Relaxed structures from a DFT study of these cases:
- Cl in place of one Ni atom 3.4 Å below the ferromagnetic Ni(100) surface
- Cl in place of one Ni atom 5.2 Å below the ferromagnetic Ni(100) surface

They can include metastable forms, forms that only their symmetry keeps from distorting, and reference structures, such as a clean host or a free molecule. Many lattices were held, and may come from another functional. Learned potentials proposed many of the starting structures, and made any amorphous part.

A slab (1 Cl and 62 Ni atoms, net moment 38.6 μB), relaxed in rev-vdW-DF2 with the first 18 atoms held:
63
Lattice="7.4071 0 0 0 7.4071 0 0 0 24" pbc="T T F"
Ni 0 0 5.5
Ni 2.469 0 5.5
Ni 4.938 0 5.5
Ni 0 2.469 5.5
Ni 2.469 2.469 5.5
Ni 4.938 2.469 5.5
Ni 0 4.938 5.5
Ni 2.469 4.938 5.5
Ni 4.938 4.938 5.5
Ni 1.234 1.234 7.246
Ni 3.704 1.234 7.246
Ni 6.173 1.234 7.246
Ni 1.234 3.704 7.246
Ni 3.704 3.704 7.246
Ni 6.173 3.704 7.246
Ni 1.234 6.173 7.246
Ni 3.704 6.173 7.246
Ni 6.173 6.173 7.246
Ni 0 0 8.999
Ni 4.939 -0.001 8.999
Ni 0.001 2.47 9.001
Ni 2.468 2.47 9.001
Ni 4.939 2.469 8.999
Ni 0 4.938 8.999
Ni 2.467 4.937 9.001
Ni 4.938 4.938 8.999
Ni 2.468 7.406 8.999
Ni 1.234 1.233 10.747
Ni 3.704 1.234 10.744
Ni 6.174 1.233 10.747
Ni 3.705 3.704 10.747
Ni 6.171 3.703 10.749
Ni 1.235 6.174 10.749
Ni 3.705 6.171 10.747
Ni 6.172 6.173 10.749
Ni 1.233 3.705 10.759
Ni 2.473 0.001 12.495
Ni 2.47 2.468 12.491
Ni 4.937 2.465 12.494
Ni 7.401 2.467 12.499
Ni 2.471 4.944 12.499
Ni 4.941 4.937 12.502
Ni 7.403 4.942 12.497
Ni 0.001 7.404 12.502
Ni 4.941 7.404 12.499
Ni 1.239 1.237 14.244
Ni 3.711 1.227 14.23
Ni 1.241 3.697 14.238
Ni 3.701 3.699 14.243
Ni 6.148 1.206 14.26
Ni 6.155 3.682 14.257
Ni 1.256 6.19 14.257
Ni 3.731 6.197 14.26
Ni 6.159 6.185 14.266
Ni 7.39 2.464 15.912
Ni 0.005 4.933 15.912
Ni 4.941 4.926 15.911
Ni 2.474 4.955 15.911
Ni 0.011 7.404 15.911
Ni 4.952 2.447 15.981
Ni 2.418 2.521 15.976
Ni 2.489 7.393 15.982
Cl 3.619 1.319 17.46

A slab (1 Cl and 62 Ni atoms, net moment 38.5 μB), relaxed in rev-vdW-DF2 with the first 18 atoms held:
63
Lattice="7.4071 0 0 0 7.4071 0 0 0 24" pbc="T T F"
Ni 0 0 5.5
Ni 2.469 0 5.5
Ni 4.938 0 5.5
Ni 0 2.469 5.5
Ni 2.469 2.469 5.5
Ni 4.938 2.469 5.5
Ni 0 4.938 5.5
Ni 2.469 4.938 5.5
Ni 4.938 4.938 5.5
Ni 1.234 1.234 7.246
Ni 3.704 1.234 7.246
Ni 6.173 1.234 7.246
Ni 1.234 3.704 7.246
Ni 3.704 3.704 7.246
Ni 6.173 3.704 7.246
Ni 1.234 6.173 7.246
Ni 3.704 6.173 7.246
Ni 6.173 6.173 7.246
Ni 0 0 8.999
Ni 2.469 -0.001 8.998
Ni 4.938 0 8.998
Ni 2.469 2.469 9.01
Ni 4.939 2.469 8.998
Ni 7.406 2.469 8.998
Ni 0 4.938 8.998
Ni 2.469 4.939 8.998
Ni 4.938 4.938 8.998
Ni 1.23 1.23 10.748
Ni 3.708 1.23 10.748
Ni 6.172 1.233 10.748
Ni 1.23 3.708 10.748
Ni 3.708 3.708 10.748
Ni 6.172 3.705 10.748
Ni 1.233 6.172 10.748
Ni 3.705 6.172 10.748
Ni 6.172 6.172 10.747
Ni 2.469 2.469 12.482
Ni 4.939 2.469 12.488
Ni 7.406 2.469 12.489
Ni 2.469 4.939 12.488
Ni 4.956 4.956 12.503
Ni 7.388 4.956 12.504
Ni 2.469 7.406 12.489
Ni 4.956 7.388 12.504
Ni 7.388 7.388 12.504
Ni 1.221 1.221 14.228
Ni 3.716 1.221 14.229
Ni 6.172 1.205 14.218
Ni 1.221 3.716 14.228
Ni 3.716 3.716 14.229
Ni 6.172 3.732 14.218
Ni 1.205 6.172 14.218
Ni 3.732 6.172 14.218
Ni 0.018 0.018 15.916
Ni 4.919 0.018 15.917
Ni 2.468 2.468 15.894
Ni 4.946 2.468 15.896
Ni 7.398 2.468 15.896
Ni 0.019 4.919 15.917
Ni 2.469 4.946 15.896
Ni 4.919 4.92 15.917
Ni 2.468 7.398 15.896
Cl 6.173 6.171 17.385

A slab (1 Cl and 62 Ni atoms, net moment 38 μB), relaxed in rev-vdW-DF2 with the first 18 atoms held:
63
Lattice="7.4071 0 0 0 7.4071 0 0 0 24" pbc="T T F"
Ni 0 0 5.5
Ni 2.469 0 5.5
Ni 4.938 0 5.5
Ni 0 2.469 5.5
Ni 2.469 2.469 5.5
Ni 4.938 2.469 5.5
Ni 0 4.938 5.5
Ni 2.469 4.938 5.5
Ni 4.938 4.938 5.5
Ni 1.234 1.234 7.246
Ni 3.704 1.234 7.246
Ni 6.173 1.234 7.246
Ni 1.234 3.704 7.246
Ni 3.704 3.704 7.246
Ni 6.173 3.704 7.246
Ni 1.234 6.173 7.246
Ni 3.704 6.173 7.246
Ni 6.173 6.173 7.246
Ni 0 0.001 8.984
Ni 2.478 0 8.996
Ni 4.929 0 8.996
Ni 0 2.478 8.996
Ni 2.474 2.474 9.004
Ni 4.932 2.474 9.004
Ni 0 4.929 8.996
Ni 2.474 4.932 9.004
Ni 4.933 4.932 9.004
Ni 1.272 1.271 10.725
Ni 6.136 1.273 10.724
Ni 1.272 6.136 10.724
Ni 6.135 6.135 10.723
Ni 3.703 1.236 10.773
Ni 1.236 3.703 10.773
Ni 3.704 3.703 10.782
Ni 6.171 3.703 10.773
Ni 3.703 6.171 10.772
Cl 7.398 7.398 12.204
Ni 2.503 0 12.567
Ni 4.902 0 12.568
Ni 0 2.501 12.566
Ni 2.469 2.468 12.555
Ni 4.939 2.469 12.555
Ni 0 4.9 12.569
Ni 2.469 4.938 12.555
Ni 4.938 4.937 12.555
Ni 3.703 1.236 14.332
Ni 1.237 3.702 14.333
Ni 3.704 3.703 14.323
Ni 6.17 3.702 14.333
Ni 3.703 6.169 14.333
Ni 1.254 1.252 14.37
Ni 6.153 1.253 14.371
Ni 1.254 6.153 14.37
Ni 6.153 6.152 14.371
Ni 0 2.475 16.035
Ni 2.479 2.478 16.038
Ni 4.928 2.478 16.038
Ni 0 4.929 16.035
Ni 2.479 4.926 16.039
Ni 4.927 4.926 16.039
Ni 0 7.406 16.008
Ni 2.476 7.405 16.034
Ni 4.93 7.405 16.034

A slab (1 Cl and 62 Ni atoms, net moment 37.8 μB), relaxed in rev-vdW-DF2 with the first 18 atoms held:
63
Lattice="7.4071 0 0 0 7.4071 0 0 0 24" pbc="T T F"
Ni 0 0 5.5
Ni 2.469 0 5.5
Ni 4.938 0 5.5
Ni 0 2.469 5.5
Ni 2.469 2.469 5.5
Ni 4.938 2.469 5.5
Ni 0 4.938 5.5
Ni 2.469 4.938 5.5
Ni 4.938 4.938 5.5
Ni 1.234 1.234 7.246
Ni 3.704 1.234 7.246
Ni 6.173 1.234 7.246
Ni 1.234 3.704 7.246
Ni 3.704 3.704 7.246
Ni 6.173 3.704 7.246
Ni 1.234 6.173 7.246
Ni 3.704 6.173 7.246
Ni 6.173 6.173 7.246
Ni 2.481 0.035 8.98
Ni 4.943 0.002 9.012
Ni 7.385 0.022 8.991
Ni 2.473 2.458 9.009
Ni 4.94 2.467 9.016
Ni 7.405 2.464 9.011
Ni 2.502 4.905 8.966
Ni 4.949 4.934 9.009
Ni 7.372 4.926 8.98
Ni 3.7 1.234 10.787
Ni 6.179 1.228 10.786
Ni 1.228 1.257 10.787
Ni 1.233 3.644 10.788
Ni 3.729 3.678 10.788
Ni 6.173 3.707 10.787
Cl 1.488 5.913 10.809
Ni 3.761 6.174 10.788
Ni 6.149 6.179 10.787
Ni 2.484 0.037 12.598
Ni 4.944 0.003 12.564
Ni 7.381 0.026 12.585
Ni 2.475 2.456 12.568
Ni 4.941 2.465 12.558
Ni 7.403 2.463 12.564
Ni 2.508 4.899 12.618
Ni 4.951 4.932 12.568
Ni 7.37 4.923 12.598
Ni 1.232 1.236 14.337
Ni 3.71 1.237 14.343
Ni 6.169 1.238 14.345
Ni 1.234 3.694 14.337
Ni 3.711 3.696 14.341
Ni 6.17 3.697 14.343
Ni 1.231 6.176 14.326
Ni 3.713 6.173 14.337
Ni 6.171 6.174 14.337
Ni 0.005 2.468 16.033
Ni 2.471 2.468 16.032
Ni 4.941 2.466 16.034
Ni 0.002 4.938 16.023
Ni 2.469 4.938 16.019
Ni 4.939 4.936 16.032
Ni 0.002 7.405 16.026
Ni 2.469 7.405 16.023
Ni 4.939 7.402 16.033
